Relaxed surfaces of MgMo5Zn4Ga10 (I4/m)

Miller indices refer to the conventional cell with roughly a = 8.4 Å, c = 8.4 Å. A slab's termination, or an adsorbate's site, needn't be the most stable one. Unless it was free, the lattice is the bulk crystal's, which may come from another functional.

A (312) slab (50 Ga, 5 Mg, 25 Mo and 20 Zn atoms), relaxed in r2SCAN:
100
Lattice="7.2604 0 0 2.2916 18.1015 0 0 0 23.6342" pbc="T T F"
Mg 4.838 1.294 6.913
Zn 0.888 4.913 7.105
Zn 4.261 8.527 7.113
Zn 7.602 12.091 7.132
Zn 3.766 15.724 7.113
Ga 2.157 0.45 7.3
Ga 0.305 2.19 7.331
Ga 5.498 4.098 7.313
Ga 3.646 5.842 7.342
Ga 6.994 9.423 7.346
Ga 8.372 14.919 7.349
Ga 6.487 16.628 7.304
Mo 6.262 6.769 7.425
Ga 1.621 7.697 7.358
Ga 4.969 11.306 7.356
Ga 3.121 13.041 7.357
Mo 2.881 3.203 7.451
Mo 2.372 10.381 7.498
Mo 5.757 13.998 7.483
Mo 9.168 17.578 7.456
Ga 3.216 1.499 9.507
Ga 6.575 5.111 9.54
Mo 8.647 13.22 9.494
Mo 4.782 16.866 9.546
Ga 7.441 17.799 9.515
Zn 0.556 0.592 9.566
Mo 5.86 2.407 9.551
Ga 1.252 3.313 9.554
Zn 3.932 4.218 9.591
Mo 1.999 5.992 9.569
Ga 4.611 6.941 9.565
Ga 2.675 8.736 9.592
Mo 5.274 9.667 9.575
Ga 7.961 10.548 9.582
Zn 3.363 11.464 9.63
Ga 6.026 12.346 9.578
Ga 4.087 14.164 9.562
Zn 6.75 15.085 9.598
Ga 2.132 15.971 9.562
Mg 7.26 7.823 9.657
Mo 1.491 1.602 11.743
Ga 6.114 0.718 11.785
Ga 4.175 2.524 11.776
Zn 6.824 3.435 11.806
Ga 2.216 4.347 11.792
Mo 4.872 5.246 11.817
Ga 7.529 6.145 11.842
Zn 2.921 7.057 11.829
Ga 3.63 9.774 11.849
Zn 6.289 10.651 11.845
Ga 1.68 11.569 11.829
Mo 4.386 12.448 11.834
Ga 6.983 13.388 11.811
Mg 2.388 14.297 11.817
Ga 5.053 15.205 11.823
Mo 7.651 16.146 11.801
Ga 3.096 17.024 11.806
Zn 5.748 17.943 11.789
Ga 5.569 7.968 11.858
Mo 8.254 8.89 11.892
Ga 7.07 1.756 14.043
Mg 2.485 2.669 13.978
Zn 5.812 6.274 14.043
Zn 5.286 13.508 14.036
Zn 8.673 17.13 14.004
Mo 4.47 0.825 14.059
Ga 5.134 3.551 14.069
Mo 7.746 4.5 14.065
Ga 3.169 5.381 14.094
Ga 1.233 7.179 14.08
Mo 3.884 8.085 14.083
Ga 6.528 8.993 14.127
Zn 1.929 9.9 14.068
Ga 4.595 10.795 14.12
Mo 7.255 11.728 14.088
Ga 2.644 12.622 14.073
Ga 7.95 14.43 14.072
Mo 3.389 15.373 14.14
Ga 6.011 16.248 14.056
Ga 4.075 18.046 14.052
Mo 0.112 0.111 16.137
Mo 3.483 3.723 16.209
Mo 6.864 7.289 16.184
Mo 2.868 11.016 16.178
Mo 6.279 14.596 16.151
Ga 2.75 1.069 16.288
Ga 0.864 2.795 16.276
Ga 6.099 4.65 16.292
Ga 4.247 6.394 16.321
Ga 2.18 8.302 16.304
Ga 7.588 10.042 16.334
Ga 5.549 11.966 16.33
Ga 3.665 13.675 16.286
Ga 8.915 15.552 16.278
Ga 7.067 17.287 16.278
Zn 5.483 1.965 16.521
Zn 1.596 5.579 16.529
Zn 8.27 12.87 16.521
Zn 4.435 16.502 16.503
Mg 4.907 9.198 16.722

A (121) slab (30 Ga, 3 Mg, 15 Mo and 12 Zn atoms), relaxed in r2SCAN with the first 25 atoms held:
60
Lattice="7.2604 0 0 0.0964 11.8361 0 0 0 24.8839" pbc="T T F"
Mg 2.388 0.04 10.728
Zn 5.306 2.397 10.719
Zn 0.964 4.771 10.738
Zn 3.908 7.144 10.718
Zn 6.827 9.518 10.737
Ga 0.7 2.117 11.59
Ga 3.63 4.483 11.585
Ga 6.557 6.853 11.577
Ga 2.214 9.21 11.582
Ga 5.146 11.589 11.59
Mo 6.27 4.158 12.406
Mo 1.989 6.573 12.411
Mo 4.872 8.927 12.442
Mo 3.379 1.859 12.478
Mo 0.496 11.28 12.473
Ga 6.018 1.534 13.299
Ga 1.688 3.9 13.294
Ga 4.599 6.265 13.294
Ga 0.271 8.643 13.302
Ga 3.188 11.001 13.306
Zn 1.424 1.246 14.146
Zn 2.918 8.335 14.147
Zn 4.343 3.62 14.165
Mg 7.26 5.978 14.156
Zn 5.836 10.709 14.166
Mg 4.999 5.889 7.205
Zn 0.541 8.161 7.432
Zn 6.461 1.052 7.459
Ga 1.733 0.782 8.123
Ga 3.15 7.933 8.15
Ga 6.162 10.377 8.15
Ga 4.631 3.279 8.184
Ga 0.422 5.531 8.166
Mo 4.373 0.661 9.021
Mo 1.471 10.046 9.021
Mo 7.239 3.008 9.07
Mo 2.918 5.36 9.083
Mo 5.821 7.778 9.106
Ga 2.615 2.718 9.716
Ga 4.122 9.842 9.67
Ga 6.999 0.324 9.921
Ga 5.594 5.102 9.856
Ga 1.222 7.415 9.899
Ga 2.641 5.706 14.953
Ga 1.243 10.42 14.963
Ga 4.078 0.869 15.143
Ga 7.062 3.298 15.158
Ga 5.626 8.009 15.184
Mo 6.749 0.65 15.773
Mo 2.403 3.007 15.811
Mo 3.933 10.085 15.797
Mo 5.264 5.355 15.883
Mo 1.014 7.8 15.856
Ga 4.996 2.766 16.579
Ga 2.033 0.411 16.698
Ga 3.583 7.505 16.727
Ga 6.54 9.943 16.713
Ga 0.62 5.254 16.766
Zn 3.122 5.024 17.409
Zn 1.87 9.73 17.429

A (120) slab (60 Ga, 6 Mg, 30 Mo and 24 Zn atoms), relaxed in r2SCAN:
120
Lattice="8.3277 0 0 0 18.8083 0 0 0 24.0632" pbc="T T F"
Mg 4.164 9.418 7.124
Zn 4.164 1.939 7.325
Ga 1.909 3.772 7.273
Ga 6.418 3.772 7.273
Ga 1.918 7.508 7.319
Ga 6.41 7.508 7.319
Ga 1.897 11.316 7.325
Ga 6.431 11.316 7.325
Zn 4.164 13.081 7.343
Ga 1.933 15.031 7.333
Ga 6.395 15.031 7.333
Zn 4.164 16.918 7.345
Ga 1.931 18.8 7.313
Ga 6.397 18.8 7.313
Zn 4.164 5.672 7.353
Mo 0 1.841 7.458
Mo 0 5.686 7.465
Mo 0 9.415 7.507
Mo 0 13.165 7.533
Mo 0 16.915 7.524
Mo 4.164 0.04 9.107
Ga 2.092 1.885 9.149
Ga 6.235 1.885 9.149
Mo 4.164 15 9.117
Mo 4.164 3.775 9.175
Ga 2.097 5.642 9.172
Ga 6.23 5.642 9.172
Mo 4.164 7.518 9.201
Ga 2.123 9.406 9.158
Ga 6.205 9.406 9.158
Mo 4.164 11.284 9.228
Ga 2.097 13.161 9.192
Ga 6.231 13.161 9.192
Ga 2.097 16.927 9.161
Ga 6.23 16.927 9.161
Zn 0 0.002 9.303
Mg 0 3.764 9.315
Zn 0 7.516 9.303
Zn 0 11.278 9.33
Zn 0 15.058 9.312
Zn 4.164 1.867 11.015
Zn 4.164 5.649 11.048
Zn 4.164 9.407 11.042
Zn 4.164 13.167 11.044
Mg 4.164 16.932 11.029
Ga 2.084 0.017 11.084
Ga 6.244 0.017 11.084
Ga 2.091 3.754 11.102
Ga 6.237 3.754 11.102
Ga 2.083 7.53 11.079
Ga 6.244 7.53 11.079
Mo 0 9.367 11.114
Ga 2.085 11.274 11.086
Ga 6.243 11.274 11.086
Mo 0 13.21 11.118
Ga 2.085 15.041 11.089
Ga 6.243 15.041 11.089
Mo 0 16.93 11.139
Mo 0 1.834 11.173
Mo 0 5.681 11.192
Mo 4.164 0.038 12.949
Mo 4.164 3.723 12.871
Mo 4.164 7.57 12.891
Mo 4.164 11.283 12.925
Mo 4.164 15.002 12.945
Ga 2.081 1.874 12.984
Ga 6.247 1.874 12.984
Zn 0 3.755 13.015
Ga 2.073 5.651 12.961
Ga 6.255 5.651 12.961
Zn 0 7.537 13.048
Ga 2.08 9.387 12.979
Ga 6.248 9.387 12.979
Mg 0 11.281 13.034
Ga 2.079 13.172 12.975
Ga 6.248 13.172 12.975
Zn 0 15.045 13.019
Ga 2.079 16.939 12.977
Ga 6.249 16.939 12.977
Zn 0 18.806 13.021
Mg 4.164 5.64 14.748
Zn 4.164 16.934 14.733
Zn 4.164 1.888 14.76
Zn 4.164 9.402 14.76
Zn 4.164 13.155 14.752
Mo 0 16.928 14.835
Mo 0 1.887 14.862
Ga 2.067 3.762 14.891
Ga 6.261 3.762 14.891
Mo 0 5.629 14.889
Ga 2.071 7.52 14.914
Ga 6.256 7.52 14.914
Ga 2.066 11.286 14.902
Ga 6.261 11.286 14.902
Mo 0 13.213 14.946
Ga 2.067 15.052 14.871
Ga 6.261 15.052 14.871
Ga 2.041 18.806 14.905
Ga 6.287 18.806 14.905
Mo 0 9.364 14.956
Mo 4.164 11.297 16.54
Mo 4.164 15.047 16.531
Mo 4.164 3.718 16.598
Mo 4.164 7.563 16.605
Mo 4.164 18.798 16.556
Ga 2.246 1.896 16.744
Ga 6.081 1.896 16.744
Zn 0 3.732 16.71
Zn 0 7.465 16.738
Ga 2.233 9.413 16.75
Ga 6.095 9.413 16.75
Zn 0 11.295 16.719
Ga 2.231 13.182 16.731
Ga 6.097 13.182 16.731
Zn 0 15.132 16.72
Ga 2.267 16.897 16.739
Ga 6.061 16.897 16.739
Ga 2.254 5.632 16.79
Ga 6.073 5.632 16.79
Mg 0 18.795 16.939

A (211) slab (30 Ga, 3 Mg, 15 Mo and 12 Zn atoms), relaxed in r2SCAN with the first 23 atoms held:
60
Lattice="7.2604 0 0 -0.0964 11.8361 0 0 0 24.6852" pbc="T T F"
Zn 1.955 1.214 10.388
Ga 4.602 2.101 10.539
Mo 0 2.989 10.718
Ga 2.659 3.876 10.897
Zn 5.306 4.763 11.048
Ga 0.7 5.659 11.236
Mo 3.379 6.558 11.451
Ga 6.018 7.432 11.575
Zn 1.424 8.311 11.744
Ga 4.073 9.202 11.916
Mo 6.765 10.064 12.086
Ga 2.114 10.985 12.255
Mg 4.872 0.04 12.432
Ga 0.274 0.931 12.609
Mo 2.884 1.851 12.778
Ga 5.576 2.713 12.948
Zn 0.964 3.604 13.12
Ga 3.63 4.483 13.289
Mo 6.27 5.357 13.413
Ga 1.688 6.257 13.628
Zn 4.343 7.152 13.817
Ga 6.99 8.039 13.967
Mo 2.388 8.927 14.146
Mo 4.953 8.953 7.503
Zn 2.888 10.684 7.489
Ga 0.271 9.724 7.562
Ga 5.617 11.48 7.833
Mo 1.027 0.567 8.111
Zn 6.275 2.348 8.078
Ga 3.627 1.514 8.163
Ga 1.706 3.191 8.475
Mg 2.307 5.959 8.611
Mo 4.369 4.072 8.787
Ga 6.879 5.092 8.852
Ga 4.977 6.821 9.082
Ga 3.015 8.583 9.333
Mo 0.344 7.788 9.427
Zn 5.708 9.526 9.811
Ga 1.178 10.388 9.887
Mo 3.79 11.294 9.993
Ga 6.579 0.347 10.199
Ga 5.017 9.801 14.313
Zn 0.39 10.684 14.463
Ga 3.076 11.581 14.594
Mo 5.814 0.661 14.925
Ga 1.293 1.473 14.898
Zn 4.084 2.596 15.413
Ga 6.73 3.292 15.352
Mo 2.011 4.14 15.444
Ga 4.606 5.214 15.683
Ga 2.707 6.836 16.053
Mo 5.277 7.828 16.075
Mg 0.068 5.93 16.311
Ga 0.671 8.699 16.385
Ga 6.023 10.327 16.701
Mo 1.412 11.371 16.734
Zn 3.327 9.468 16.771
Ga 3.983 0.241 16.948
Ga 1.879 2.25 17.228
Zn 6.754 1.073 17.281

A (130) slab (40 Ga, 4 Mg, 20 Mo and 16 Zn atoms), relaxed in r2SCAN:
80
Lattice="8.3277 0 0 -4.1639 13.2995 0 0 0 25.2196" pbc="T T F"
Ga 2.052 11.688 7.397
Zn 4.099 10.076 7.644
Mo 0.098 10.002 7.775
Ga 1.989 8.162 7.864
Ga -1.943 8.203 7.958
Zn 4.18 6.26 8.148
Mo 0.002 6.411 8.323
Mg 4.15 2.692 8.421
Ga 1.903 4.567 8.375
Ga 6.433 4.56 8.35
Ga 1.907 0.842 8.841
Ga 6.361 0.863 8.84
Mo 0.002 2.721 8.779
Zn -0.077 12.406 8.896
Ga -2.058 10.587 9.136
Mo 4.095 12.331 9.072
Ga 2.06 10.279 9.511
Mo 4.165 8.397 9.654
Zn -0.014 8.523 9.834
Ga 2.098 6.623 9.99
Ga 6.231 6.607 9.999
Zn -0.001 4.792 10.348
Mo 4.157 4.769 10.286
Ga 2.116 2.924 10.464
Ga 6.207 2.938 10.465
Mo 4.165 1.062 10.717
Zn -0.002 1.068 10.774
Ga -2.054 12.533 10.95
Ga 2.05 12.524 10.926
Mg 4.234 10.646 11.187
Mo -0.001 10.699 11.266
Ga -2.086 8.787 11.498
Ga 2.109 8.754 11.573
Zn 4.18 6.872 11.831
Mo -0.002 6.941 11.857
Ga 2.08 5.007 12.123
Ga 6.235 5.014 12.122
Zn 4.157 3.142 12.364
Mo 0.001 3.153 12.363
Ga 2.076 1.336 12.615
Ga 6.252 1.324 12.605
Zn 0.007 12.818 12.856
Mo 4.163 12.806 12.857
Ga -2.071 10.946 13.098
Ga 2.084 10.953 13.097
Mo 4.165 9.018 13.362
Zn -0.016 9.088 13.389
Ga 2.055 7.206 13.647
Ga -2.078 7.172 13.722
Mg -0.071 5.313 14.033
Mo 4.165 5.26 13.953
Ga 2.114 3.435 14.293
Ga 6.218 3.426 14.27
Zn 0.002 1.592 14.445
Mo 4.162 1.598 14.503
Ga -2.043 13.021 14.755
Ga 2.047 13.035 14.756
Mo 0.007 11.19 14.934
Zn 4.165 11.168 14.872
Ga 2.066 9.336 15.229
Ga -2.068 9.352 15.22
Zn 4.178 7.436 15.385
Mo -0.001 7.562 15.566
Ga 2.104 5.68 15.708
Mo 0.069 3.628 16.147
Ga 6.222 5.373 16.083
Zn 4.241 3.554 16.324
Ga 1.967 1.797 16.38
Ga 6.421 1.818 16.378
Mo 4.162 13.238 16.441
Ga 2.261 11.392 16.845
Mg 0.014 13.267 16.799
Mo 4.162 9.549 16.896
Ga -2.269 11.4 16.869
Zn -0.016 9.7 17.071
Ga -2.221 7.756 17.261
Mo 4.066 5.957 17.444
Ga 2.175 7.798 17.355
Zn 0.065 5.883 17.576
Ga 2.112 4.271 17.823
